Relaxed structures from a DFT study of these cases:
- a 2-atom Rh cluster on α-cristobalite SiO2(101) with 4.9 Cl per nm²
- a single Rh adatom on α-cristobalite SiO2(101) with 4.9 Cl per nm²
- a 3-atom Rh cluster on α-cristobalite SiO2(101) with 4.9 Cl per nm²
- a 4-atom Rh cluster on α-cristobalite SiO2(101) with 4.9 Cl per nm²
- a 5-atom Rh cluster on α-cristobalite SiO2(101) with 4.9 Cl per nm²
- a 6-atom Rh cluster on α-cristobalite SiO2(101) with 4.9 Cl per nm²

They can include metastable forms and reference structures, such as a clean host or a free molecule. Learned potentials proposed many of the starting structures, and made any amorphous part.

A slab (Cl8H8O56Rh3Si32, net moment 3 μB), relaxed in r2SCAN+rVV10 with the first 40 atoms held:
107
Lattice="12.8567 0 0 -2.0524 12.6918 0 0 0 27.2" pbc="T T F"
H 7.08 2.814 2
H 3.353 5.987 2
H -0.375 9.16 2
H 8.755 12.333 2
H 1.73 0.184 2.474
H 10.859 3.357 2.474
H 7.132 6.53 2.474
H 3.405 9.703 2.474
O 5.86 1.102 3.332
O 2.133 4.275 3.332
O 11.262 7.448 3.332
O 7.535 10.621 3.332
Si 6.589 2.542 3.355
Si 2.862 5.715 3.355
Si -0.866 8.888 3.355
Si 8.264 12.061 3.355
Si 2.254 0.294 3.843
O 9.267 0.518 3.774
Si 11.383 3.467 3.843
O 5.539 3.691 3.774
Si 7.656 6.64 3.843
O 1.812 6.864 3.774
Si 3.929 9.813 3.843
O 10.941 10.037 3.774
O 0 2.816 3.898
O 9.129 5.989 3.898
O 5.402 9.162 3.898
O 1.675 12.335 3.898
Si 5.232 0.017 4.345
O 2.383 1.84 4.29
Si 1.505 3.19 4.345
O 11.512 5.013 4.29
Si 10.634 6.363 4.345
O 7.785 8.186 4.29
Si 6.907 9.536 4.345
O 4.058 11.359 4.29
O 7.806 2.578 4.414
O 4.078 5.75 4.414
O 0.351 8.923 4.414
O 9.48 12.096 4.414
Si 9.105 1.723 4.84
Si 5.378 4.892 4.845
Si 1.649 8.066 4.846
Si 10.778 11.237 4.834
O 10.411 2.673 4.866
O 6.679 5.848 4.865
O 2.952 9.022 4.864
O -0.778 12.198 4.863
O 5.278 0.657 5.833
O 10.661 7.014 5.826
O 6.942 10.176 5.824
O 1.498 3.738 5.864
O 8.916 1.147 6.335
O 5.193 4.296 6.334
O 1.47 7.469 6.334
O 10.586 10.598 6.293
Si 4.779 0.431 7.349
Si 1.076 3.629 7.415
O 9.485 5.373 7.436
Si 10.184 6.834 7.363
O 5.735 8.521 7.443
Si 6.495 9.942 7.353
O 1.982 11.698 7.404
O 0.067 4.835 7.75
O -0.102 10.13 7.742
Si -1.58 10.786 7.735
O 11.074 0.675 7.774
Si 9.601 1.339 7.784
O 3.759 1.607 7.771
O 0.338 2.234 7.755
O 7.368 3.837 7.774
Si 5.886 4.476 7.786
O 3.618 6.994 7.799
Si 2.147 7.663 7.791
O 9.165 7.989 7.802
O 5.443 11.115 7.753
O -1.4 12.369 8.051
O 9.759 2.891 8.201
O 6.019 6.034 8.183
O 2.317 9.227 8.158
O 2.398 3.767 8.333
Si 8.839 4.212 8.328
O 11.469 6.902 8.346
Si 5.1 7.347 8.333
O 7.752 10.052 8.344
Si 1.36 10.515 8.303
O 6.033 0.485 8.376
Si 12.547 0.915 8.381
O 8.638 0.594 8.844
Si 3.618 2.832 8.821
Si -0.127 6.029 8.825
O 10.325 10.115 8.827
Si 5.292 12.337 8.785
O 4.974 3.7 8.866
O 1.2 6.944 8.877
Si 8.989 9.118 9.016
Cl 1.258 11.093 10.238
Cl 8.719 4.801 10.267
Cl 5.006 7.896 10.287
Cl 12.352 0.998 10.434
Cl 3.243 2.131 10.676
Cl -0.433 5.255 10.664
Rh 7.203 10.345 10.727
Cl 5.049 11.616 10.697
Rh 9.614 11.072 10.952
Rh 8.918 8.53 11.123
Cl 10.995 9.251 11.903

A slab (Cl8H8O56Rh3Si32, net moment 1 μB), relaxed in r2SCAN+rVV10 with the first 40 atoms held:
107
Lattice="12.8567 0 0 -2.0524 12.6918 0 0 0 27.2" pbc="T T F"
H 7.08 2.814 2
H 3.353 5.987 2
H -0.375 9.16 2
H 8.755 12.333 2
H 1.73 0.184 2.474
H 10.859 3.357 2.474
H 7.132 6.53 2.474
H 3.405 9.703 2.474
O 5.86 1.102 3.332
O 2.133 4.275 3.332
O 11.262 7.448 3.332
O 7.535 10.621 3.332
Si 6.589 2.542 3.355
Si 2.862 5.715 3.355
Si -0.866 8.888 3.355
Si 8.264 12.061 3.355
Si 2.254 0.294 3.843
O 9.267 0.518 3.774
Si 11.383 3.467 3.843
O 5.539 3.691 3.774
Si 7.656 6.64 3.843
O 1.812 6.864 3.774
Si 3.929 9.813 3.843
O 10.941 10.037 3.774
O 0 2.816 3.898
O 9.129 5.989 3.898
O 5.402 9.162 3.898
O 1.675 12.335 3.898
Si 5.232 0.017 4.345
O 2.383 1.84 4.29
Si 1.505 3.19 4.345
O 11.512 5.013 4.29
Si 10.634 6.363 4.345
O 7.785 8.186 4.29
Si 6.907 9.536 4.345
O 4.058 11.359 4.29
O 7.806 2.578 4.414
O 4.078 5.75 4.414
O 0.351 8.923 4.414
O 9.48 12.096 4.414
Si 9.106 1.726 4.838
Si 5.374 4.89 4.839
O 10.411 2.676 4.869
O 6.682 5.838 4.861
Si 1.654 8.064 4.851
O 2.948 9.031 4.859
Si 10.774 11.231 4.859
O -0.777 12.189 4.866
O 1.504 3.801 5.844
O 10.695 7.004 5.821
O 6.934 10.22 5.805
O 5.25 0.613 5.858
O 8.894 1.19 6.345
O 5.168 4.233 6.295
O 1.511 7.46 6.335
O 10.553 10.641 6.347
O 9.331 5.382 7.333
Si 10.106 6.812 7.302
O 5.595 8.55 7.301
Si 6.341 9.959 7.274
Si 4.671 0.423 7.355
Si 0.984 3.594 7.358
O 1.8 11.728 7.417
O 0.268 2.145 7.454
O 9.064 8 7.61
O 3.712 1.661 7.737
O -0.062 4.764 7.746
O 5.344 11.17 7.681
Si 9.512 1.381 7.822
Si 5.782 4.515 7.761
Si 2.126 7.669 7.829
O 10.967 0.705 7.892
O 7.246 3.81 7.878
O -0.249 10.132 7.921
Si -1.736 10.767 7.861
O 6.001 6.079 7.995
O 3.598 7.043 7.954
O 2.205 9.252 8.164
O 9.653 2.938 8.268
Si 8.728 4.252 8.285
O 7.592 10.062 8.317
O -1.596 12.332 8.261
O 5.881 0.433 8.447
Si 12.475 1.005 8.389
O 2.221 3.689 8.389
O 11.307 6.819 8.382
Si 5.137 7.415 8.412
Si 1.253 10.53 8.356
O 8.503 0.636 8.838
Si 3.528 2.852 8.823
O 4.815 3.821 8.845
Si -0.22 5.99 8.799
O 1.072 6.938 8.81
Si 5.187 12.339 8.771
Si 8.821 9.027 8.884
O 10.148 9.992 8.893
Cl 8.715 5.028 10.233
Cl 12.445 1.609 10.32
Cl 1.293 11.119 10.293
Rh 7.144 9.844 10.43
Rh 8.146 7.509 10.503
Rh 5.644 7.898 10.515
Cl 3.293 2.1 10.678
Cl -0.476 5.282 10.675
Cl 5.141 11.517 10.664
Cl 3.596 7.334 11.188
Cl 7.489 8.851 12.467

A slab (Cl8H8O56Rh3Si32, net moment 3 μB), relaxed in PBEsol with the first 40 atoms held:
107
Lattice="12.8567 0 0 -2.0524 12.6918 0 0 0 27.2" pbc="T T F"
H 7.08 2.814 2
H 3.353 5.987 2
H -0.375 9.16 2
H 8.755 12.333 2
H 1.73 0.184 2.474
H 10.859 3.357 2.474
H 7.132 6.53 2.474
H 3.405 9.703 2.474
O 5.86 1.102 3.332
O 2.133 4.275 3.332
O 11.262 7.448 3.332
O 7.535 10.621 3.332
Si 6.589 2.542 3.355
Si 2.862 5.715 3.355
Si -0.866 8.888 3.355
Si 8.264 12.061 3.355
Si 2.254 0.294 3.843
O 9.267 0.518 3.774
Si 11.383 3.467 3.843
O 5.539 3.691 3.774
Si 7.656 6.64 3.843
O 1.812 6.864 3.774
Si 3.929 9.813 3.843
O 10.941 10.037 3.774
O 0 2.816 3.898
O 9.129 5.989 3.898
O 5.402 9.162 3.898
O 1.675 12.335 3.898
Si 5.232 0.017 4.345
O 2.383 1.84 4.29
Si 1.505 3.19 4.345
O 11.512 5.013 4.29
Si 10.634 6.363 4.345
O 7.785 8.186 4.29
Si 6.907 9.536 4.345
O 4.058 11.359 4.29
O 7.806 2.578 4.414
O 4.078 5.75 4.414
O 0.351 8.923 4.414
O 9.48 12.096 4.414
Si 5.375 4.886 4.841
Si 9.107 1.723 4.861
O 10.417 2.678 4.882
O 6.691 5.827 4.868
Si 1.657 8.065 4.867
O 2.955 9.033 4.876
Si 10.781 11.238 4.855
O -0.769 12.197 4.883
O 5.259 0.655 5.845
O 1.535 3.827 5.841
O 10.672 7.008 5.838
O 6.902 10.09 5.869
O 5.182 4.167 6.285
O 8.922 1.2 6.387
O 1.504 7.498 6.374
O 10.576 10.662 6.358
Si 4.778 0.502 7.383
Si 1.021 3.673 7.364
Si 10.174 6.839 7.364
Si 6.404 9.993 7.415
O 0.269 2.25 7.496
O 9.397 5.419 7.468
O 1.914 11.808 7.514
Si 5.87 4.607 7.683
O 0.007 4.876 7.739
O 6.075 6.19 7.694
O 9.138 8.026 7.75
O 5.464 11.293 7.677
O 3.805 1.75 7.779
Si 2.195 7.722 7.846
O 5.609 8.67 7.786
O -0.138 10.205 7.849
Si -1.604 10.879 7.822
O 11.028 0.719 7.919
Si 9.558 1.393 7.872
O 7.292 3.836 7.878
O 3.653 7.074 7.92
O 2.291 9.306 8.21
O -1.457 12.448 8.196
O 9.718 2.96 8.303
O 6.017 0.592 8.421
Si 12.53 1.065 8.416
O 2.271 3.772 8.399
Si 8.766 4.258 8.378
O 11.413 6.93 8.4
O 7.727 10.174 8.367
Si 1.339 10.588 8.408
Si 5.175 7.295 8.635
Si 3.587 2.95 8.832
Si -0.135 6.071 8.838
Si 8.966 9.249 8.794
Si 5.254 12.392 8.843
O 4.863 3.998 8.863
O 1.173 7.006 8.899
O 10.308 10.139 8.917
O 8.594 0.68 8.954
Cl 8.648 4.942 10.336
Rh 6.93 6.885 10.337
Cl 12.544 1.585 10.373
Rh 4.696 5.608 10.379
Cl 1.241 11.127 10.356
Cl 4.966 11.539 10.649
Cl -0.439 5.311 10.689
Cl 8.656 8.509 10.705
Cl 3.419 2.349 10.757
Rh 4.871 7.814 11.052
Cl 3.585 8.855 12.523

A slab (Cl8H8O56Rh3Si32, net moment 3 μB), relaxed in rev-vdW-DF2 with the first 40 atoms held:
107
Lattice="12.8567 0 0 -2.0524 12.6918 0 0 0 27.2" pbc="T T F"
H 7.08 2.814 2
H 3.353 5.987 2
H -0.375 9.16 2
H 8.755 12.333 2
H 1.73 0.184 2.474
H 10.859 3.357 2.474
H 7.132 6.53 2.474
H 3.405 9.703 2.474
O 5.86 1.102 3.332
O 2.133 4.275 3.332
O 11.262 7.448 3.332
O 7.535 10.621 3.332
Si 6.589 2.542 3.355
Si 2.862 5.715 3.355
Si -0.866 8.888 3.355
Si 8.264 12.061 3.355
Si 2.254 0.294 3.843
O 9.267 0.518 3.774
Si 11.383 3.467 3.843
O 5.539 3.691 3.774
Si 7.656 6.64 3.843
O 1.812 6.864 3.774
Si 3.929 9.813 3.843
O 10.941 10.037 3.774
O 0 2.816 3.898
O 9.129 5.989 3.898
O 5.402 9.162 3.898
O 1.675 12.335 3.898
Si 5.232 0.017 4.345
O 2.383 1.84 4.29
Si 1.505 3.19 4.345
O 11.512 5.013 4.29
Si 10.634 6.363 4.345
O 7.785 8.186 4.29
Si 6.907 9.536 4.345
O 4.058 11.359 4.29
O 7.806 2.578 4.414
O 4.078 5.75 4.414
O 0.351 8.923 4.414
O 9.48 12.096 4.414
Si 9.104 1.714 4.857
O 10.414 2.675 4.893
Si 5.384 4.891 4.859
O 6.689 5.856 4.888
Si 1.649 8.061 4.86
O 2.96 9.02 4.892
Si 10.779 11.233 4.862
O -0.767 12.194 4.892
O 5.241 0.656 5.848
O 6.925 10.173 5.848
O 1.529 3.818 5.853
O 10.67 6.975 5.857
O 8.891 1.074 6.332
O 5.231 4.272 6.344
O 1.43 7.44 6.343
O 10.569 10.613 6.348
Si 4.728 0.372 7.363
O 0.24 2.109 7.374
Si 0.988 3.551 7.362
Si 10.166 6.748 7.383
O 5.679 8.463 7.398
Si 6.411 9.911 7.368
O 1.975 11.599 7.38
O 9.421 5.307 7.472
O 11.033 0.518 7.825
Si 9.572 1.231 7.8
O 3.621 1.476 7.82
Si 5.863 4.439 7.84
O -0.059 4.716 7.792
O 3.581 6.899 7.808
Si 2.11 7.589 7.813
O 9.11 7.916 7.774
O -0.147 10.075 7.834
Si -1.616 10.772 7.823
O 5.359 11.07 7.811
O 7.338 3.755 7.924
O 9.79 2.802 8.157
O 6.031 6.018 8.201
O 2.288 9.15 8.225
O -1.425 12.34 8.211
Si 12.517 0.943 8.34
Si 1.346 10.462 8.349
O 5.972 0.473 8.403
O 2.213 3.597 8.431
Si 8.85 4.1 8.38
O 11.405 6.825 8.432
Si 5.057 7.301 8.353
O 7.658 9.989 8.41
Si 3.522 2.738 8.846
O 4.856 3.624 8.793
O 8.592 0.533 8.88
Si -0.174 5.924 8.884
O 1.162 6.84 8.887
Si 8.944 9.111 8.87
O 10.271 10.045 8.899
Si 5.209 12.296 8.877
Cl 4.908 8.17 10.232
Cl 12.458 1.563 10.275
Cl 1.286 11.09 10.282
Cl 9 4.569 10.393
Cl 8.652 8.364 10.733
Cl 3.304 2.067 10.788
Cl -0.407 5.229 10.771
Cl 4.94 11.648 10.778
Rh 4.613 6 11.352
Rh 6.848 5.182 11.47
Rh 5.008 3.681 11.832

A slab (Cl8H8O56Rh3Si32, net moment 3 μB), relaxed in PBEsol with the first 40 atoms held:
107
Lattice="12.8567 0 0 -2.0524 12.6918 0 0 0 27.2" pbc="T T F"
H 7.08 2.814 2
H 3.353 5.987 2
H -0.375 9.16 2
H 8.755 12.333 2
H 1.73 0.184 2.474
H 10.859 3.357 2.474
H 7.132 6.53 2.474
H 3.405 9.703 2.474
O 5.86 1.102 3.332
O 2.133 4.275 3.332
O 11.262 7.448 3.332
O 7.535 10.621 3.332
Si 6.589 2.542 3.355
Si 2.862 5.715 3.355
Si -0.866 8.888 3.355
Si 8.264 12.061 3.355
Si 2.254 0.294 3.843
O 9.267 0.518 3.774
Si 11.383 3.467 3.843
O 5.539 3.691 3.774
Si 7.656 6.64 3.843
O 1.812 6.864 3.774
Si 3.929 9.813 3.843
O 10.941 10.037 3.774
O 0 2.816 3.898
O 9.129 5.989 3.898
O 5.402 9.162 3.898
O 1.675 12.335 3.898
Si 5.232 0.017 4.345
O 2.383 1.84 4.29
Si 1.505 3.19 4.345
O 11.512 5.013 4.29
Si 10.634 6.363 4.345
O 7.785 8.186 4.29
Si 6.907 9.536 4.345
O 4.058 11.359 4.29
O 7.806 2.578 4.414
O 4.078 5.75 4.414
O 0.351 8.923 4.414
O 9.48 12.096 4.414
Si 9.106 1.718 4.855
O 10.414 2.675 4.882
Si 5.379 4.89 4.856
O 6.685 5.85 4.882
Si 1.652 8.063 4.859
O 2.959 9.023 4.881
Si 10.781 11.237 4.856
O -0.768 12.194 4.884
O 5.268 0.649 5.844
O 1.534 3.806 5.847
O 10.66 6.99 5.846
O 6.934 10.16 5.847
O 8.905 1.117 6.345
O 5.178 4.287 6.345
O 1.453 7.478 6.355
O 10.588 10.641 6.355
Si 4.771 0.375 7.363
O 0.305 2.122 7.439
Si 1.038 3.565 7.372
O 9.436 5.273 7.406
Si 10.18 6.708 7.367
O 5.717 8.446 7.413
Si 6.431 9.896 7.362
O 2.001 11.614 7.38
O 11.044 0.595 7.834
Si 9.569 1.269 7.82
O 3.712 1.516 7.813
O 7.318 3.761 7.831
Si 5.843 4.434 7.819
O -0.006 4.725 7.79
O 3.59 6.946 7.842
Si 2.111 7.612 7.837
O 9.115 7.859 7.807
O -0.127 10.141 7.849
Si -1.596 10.813 7.824
O 5.383 11.044 7.806
O 6.003 5.989 8.248
O 9.728 2.821 8.256
O 2.281 9.17 8.27
O -1.454 12.359 8.264
O 6.013 0.45 8.402
Si 12.519 0.984 8.388
O 2.3 3.636 8.387
Si 8.8 4.14 8.368
O 11.423 6.797 8.392
Si 5.077 7.309 8.369
O 7.688 9.974 8.39
Si 1.366 10.494 8.364
Si 8.961 9.09 8.839
O 8.62 0.499 8.878
Si 3.566 2.748 8.865
O 4.901 3.661 8.879
Si -0.159 5.922 8.888
O 1.176 6.834 8.891
O 10.292 10.027 8.879
Si 5.243 12.267 8.869
Cl 12.435 1.567 10.319
Cl 8.729 4.769 10.289
Cl 5.042 7.928 10.296
Cl 1.409 11.289 10.263
Cl -0.441 5.171 10.731
Cl 3.273 2.095 10.751
Cl 8.727 8.472 10.781
Cl 4.986 11.591 10.752
Rh 11.094 9.065 10.98
Rh 0.507 9.502 11.541
Rh -0.821 8.162 12.938

A slab (Cl8H8O56Rh3Si32, net moment 3 μB), relaxed in rev-vdW-DF2 with the first 40 atoms held:
107
Lattice="12.8567 0 0 -2.0524 12.6918 0 0 0 27.2" pbc="T T F"
H 7.08 2.814 2
H 3.353 5.987 2
H -0.375 9.16 2
H 8.755 12.333 2
H 1.73 0.184 2.474
H 10.859 3.357 2.474
H 7.132 6.53 2.474
H 3.405 9.703 2.474
O 5.86 1.102 3.332
O 2.133 4.275 3.332
O 11.262 7.448 3.332
O 7.535 10.621 3.332
Si 6.589 2.542 3.355
Si 2.862 5.715 3.355
Si -0.866 8.888 3.355
Si 8.264 12.061 3.355
Si 2.254 0.294 3.843
O 9.267 0.518 3.774
Si 11.383 3.467 3.843
O 5.539 3.691 3.774
Si 7.656 6.64 3.843
O 1.812 6.864 3.774
Si 3.929 9.813 3.843
O 10.941 10.037 3.774
O 0 2.816 3.898
O 9.129 5.989 3.898
O 5.402 9.162 3.898
O 1.675 12.335 3.898
Si 5.232 0.017 4.345
O 2.383 1.84 4.29
Si 1.505 3.19 4.345
O 11.512 5.013 4.29
Si 10.634 6.363 4.345
O 7.785 8.186 4.29
Si 6.907 9.536 4.345
O 4.058 11.359 4.29
O 7.806 2.578 4.414
O 4.078 5.75 4.414
O 0.351 8.923 4.414
O 9.48 12.096 4.414
Si 9.104 1.715 4.861
O 10.415 2.675 4.892
Si 5.377 4.887 4.861
O 6.687 5.849 4.892
Si 1.65 8.06 4.864
O 2.961 9.021 4.891
Si 10.78 11.234 4.863
O -0.767 12.193 4.893
O 5.27 0.669 5.841
O 1.536 3.815 5.847
O 10.664 7.001 5.846
O 6.932 10.174 5.845
O 8.895 1.097 6.346
O 5.168 4.267 6.345
O 1.44 7.459 6.356
O 10.581 10.617 6.356
O 1.996 11.611 7.34
Si 4.758 0.385 7.355
O 0.301 2.116 7.435
Si 1.027 3.569 7.369
O 9.434 5.269 7.389
Si 10.168 6.715 7.365
O 5.711 8.444 7.402
Si 6.414 9.903 7.358
O 11.049 0.563 7.818
Si 9.575 1.248 7.818
O 3.684 1.515 7.813
O 7.324 3.732 7.817
Si 5.848 4.414 7.817
O -0.03 4.728 7.776
O 3.593 6.913 7.822
Si 2.114 7.591 7.834
O 9.089 7.862 7.798
O -0.121 10.103 7.848
Si -1.593 10.783 7.825
O 5.354 11.047 7.801
O 9.751 2.809 8.235
O 6.022 5.977 8.229
O -1.434 12.339 8.244
O 2.303 9.157 8.252
Si 1.381 10.483 8.33
O 5.994 0.455 8.41
Si 12.526 0.959 8.376
O 2.285 3.649 8.396
Si 8.81 4.123 8.352
O 11.404 6.805 8.407
Si 5.08 7.291 8.354
O 7.672 9.99 8.392
Si 8.941 9.094 8.838
O 8.615 0.493 8.881
Si 3.55 2.75 8.874
O 4.898 3.653 8.883
Si -0.173 5.919 8.889
O 1.17 6.827 8.896
O 10.289 10.01 8.889
Si 5.227 12.269 8.875
Cl 1.431 11.288 10.229
Cl 12.426 1.524 10.32
Cl 8.73 4.756 10.282
Cl 5.019 7.904 10.292
Cl -0.449 5.142 10.729
Cl 3.252 2.093 10.766
Cl 8.68 8.445 10.77
Cl 4.978 11.578 10.763
Rh 11.118 9.077 11.107
Rh 0.561 9.473 11.644
Rh -0.787 8.153 13.08

A slab (Cl8H8O56Rh4Si32), relaxed in r2SCAN+rVV10 with the first 40 atoms held:
108
Lattice="12.8567 0 0 -2.0524 12.6918 0 0 0 27.2" pbc="T T F"
H 7.08 2.814 2
H 3.353 5.987 2
H -0.375 9.16 2
H 8.755 12.333 2
H 1.73 0.184 2.474
H 10.859 3.357 2.474
H 7.132 6.53 2.474
H 3.405 9.703 2.474
O 5.86 1.102 3.332
O 2.133 4.275 3.332
O 11.262 7.448 3.332
O 7.535 10.621 3.332
Si 6.589 2.542 3.355
Si 2.862 5.715 3.355
Si -0.866 8.888 3.355
Si 8.264 12.061 3.355
Si 2.254 0.294 3.843
O 9.267 0.518 3.774
Si 11.383 3.467 3.843
O 5.539 3.691 3.774
Si 7.656 6.64 3.843
O 1.812 6.864 3.774
Si 3.929 9.813 3.843
O 10.941 10.037 3.774
O 0 2.816 3.898
O 9.129 5.989 3.898
O 5.402 9.162 3.898
O 1.675 12.335 3.898
Si 5.232 0.017 4.345
O 2.383 1.84 4.29
Si 1.505 3.19 4.345
O 11.512 5.013 4.29
Si 10.634 6.363 4.345
O 7.785 8.186 4.29
Si 6.907 9.536 4.345
O 4.058 11.359 4.29
O 7.806 2.578 4.414
O 4.078 5.75 4.414
O 0.351 8.923 4.414
O 9.48 12.096 4.414
Si 9.105 1.718 4.844
Si 5.376 4.893 4.841
Si 1.649 8.064 4.845
Si 10.778 11.238 4.84
O 10.407 2.674 4.867
O 6.679 5.847 4.866
O 2.95 9.023 4.865
O -0.775 12.194 4.865
O 5.268 0.666 5.826
O 1.548 3.834 5.83
O 10.619 6.975 5.843
O 6.942 10.179 5.825
O 8.933 1.1 6.33
O 5.177 4.281 6.318
O 1.467 7.453 6.326
O 10.584 10.638 6.321
Si 4.809 0.385 7.343
O 0.369 2.088 7.336
Si 1.068 3.547 7.342
O 5.704 8.431 7.313
Si 6.457 9.858 7.329
Si 10.161 6.784 7.386
O 2.104 11.607 7.394
O 9.454 5.33 7.518
O 7.343 3.771 7.748
O -0.053 10.146 7.682
O 11.096 0.62 7.811
Si 9.619 1.265 7.784
O 3.743 1.496 7.816
Si 5.868 4.428 7.771
O 0.008 4.667 7.81
O 3.613 6.917 7.797
Si 2.142 7.583 7.79
O 9.15 7.945 7.833
Si -1.544 10.761 7.756
O 5.397 11.008 7.775
O 9.737 2.817 8.191
O 6.02 5.98 8.19
O 2.303 9.136 8.211
O -1.416 12.315 8.192
O 6.09 0.482 8.328
Si 12.599 0.949 8.286
O 11.482 6.832 8.32
Si 5.103 7.299 8.289
Si 1.404 10.467 8.291
O 2.322 3.6 8.359
Si 8.803 4.125 8.352
O 7.679 9.906 8.358
O 8.681 0.45 8.835
Si 3.603 2.744 8.839
O 4.93 3.654 8.826
Si -0.147 5.925 8.822
O 1.204 6.805 8.839
O 10.449 9.92 8.812
Si 5.275 12.253 8.779
Si 8.987 9.151 8.967
Cl -0.195 1.699 10.193
Cl 5.088 7.97 10.198
Cl 1.255 11.083 10.213
Cl 8.634 4.541 10.321
Cl 3.349 2.093 10.73
Cl -0.488 5.283 10.704
Cl 8.907 7.942 10.721
Cl 4.968 11.62 10.7
Rh 7.493 11.938 10.921
Rh 9.482 10.341 10.965
Rh 11.697 -0.001 11.69
Rh 8.361 11.059 12.975

A slab (Cl8H8O56Rh4Si32, net moment 2 μB), relaxed in r2SCAN+rVV10 with the first 40 atoms held:
108
Lattice="12.8567 0 0 -2.0524 12.6918 0 0 0 27.2" pbc="T T F"
H 7.08 2.814 2
H 3.353 5.987 2
H -0.375 9.16 2
H 8.755 12.333 2
H 1.73 0.184 2.474
H 10.859 3.357 2.474
H 7.132 6.53 2.474
H 3.405 9.703 2.474
O 5.86 1.102 3.332
O 2.133 4.275 3.332
O 11.262 7.448 3.332
O 7.535 10.621 3.332
Si 6.589 2.542 3.355
Si 2.862 5.715 3.355
Si -0.866 8.888 3.355
Si 8.264 12.061 3.355
Si 2.254 0.294 3.843
O 9.267 0.518 3.774
Si 11.383 3.467 3.843
O 5.539 3.691 3.774
Si 7.656 6.64 3.843
O 1.812 6.864 3.774
Si 3.929 9.813 3.843
O 10.941 10.037 3.774
O 0 2.816 3.898
O 9.129 5.989 3.898
O 5.402 9.162 3.898
O 1.675 12.335 3.898
Si 5.232 0.017 4.345
O 2.383 1.84 4.29
Si 1.505 3.19 4.345
O 11.512 5.013 4.29
Si 10.634 6.363 4.345
O 7.785 8.186 4.29
Si 6.907 9.536 4.345
O 4.058 11.359 4.29
O 7.806 2.578 4.414
O 4.078 5.75 4.414
O 0.351 8.923 4.414
O 9.48 12.096 4.414
Si 1.651 8.073 4.845
Si 10.784 11.232 4.838
Si 9.109 1.715 4.867
O 10.403 2.684 4.864
Si 5.373 4.888 4.854
O 6.68 5.846 4.868
O 2.962 9.015 4.864
O -0.779 12.196 4.856
O 5.305 0.753 5.754
O 1.467 3.834 5.837
O 10.618 6.985 5.837
O 6.898 10.168 5.84
O 5.149 4.316 6.346
O 10.654 10.524 6.281
O 9.01 1.129 6.385
O 1.444 7.556 6.362
Si 4.663 0.541 7.204
O 1.944 11.768 7.229
Si 10.077 6.843 7.345
Si 0.975 3.675 7.368
Si 6.39 9.972 7.357
O 3.613 1.719 7.473
O 0.103 2.331 7.511
O 9.333 5.419 7.506
O 5.698 8.52 7.479
O 9.079 8.055 7.719
Si -1.58 10.876 7.736
O 5.315 11.133 7.744
O 0.01 4.922 7.792
Si 2.085 7.832 7.824
O -1.488 12.478 7.814
Si 9.559 1.338 7.91
O 7.222 3.853 7.892
Si 5.716 4.449 7.856
O 3.52 7.098 7.891
O -0.103 10.276 7.964
O 5.946 0.684 8.192
O 11.026 0.734 8.171
O 2.286 9.38 8.213
O 9.617 2.916 8.258
O 5.848 6.011 8.279
Si 12.617 1.045 8.448
O 2.226 3.716 8.376
Si 8.7 4.231 8.397
O 11.34 6.97 8.351
Si 5.02 7.381 8.399
O 7.633 10.117 8.378
Si 1.404 10.756 8.401
Si 5.08 12.424 8.674
Si 3.427 2.684 8.791
Si -0.195 6.171 8.771
Si 8.95 9.272 8.787
O 10.247 10.221 8.8
O 8.489 0.562 8.883
O 4.77 3.633 8.873
O 1.083 7.122 8.886
Cl 8.661 4.802 10.345
Cl 5.006 8.006 10.331
Rh 1.76 11.717 10.413
Cl 4.233 11.734 10.488
Rh 0.593 0.966 10.57
Rh 3.015 1.421 10.591
Cl -0.571 5.619 10.75
Cl 8.728 8.537 10.658
Cl -0.426 11.499 10.951
Rh -0.098 3.171 11.096
Cl 11.191 1.467 11.395
Cl 2.2 3.352 11.607
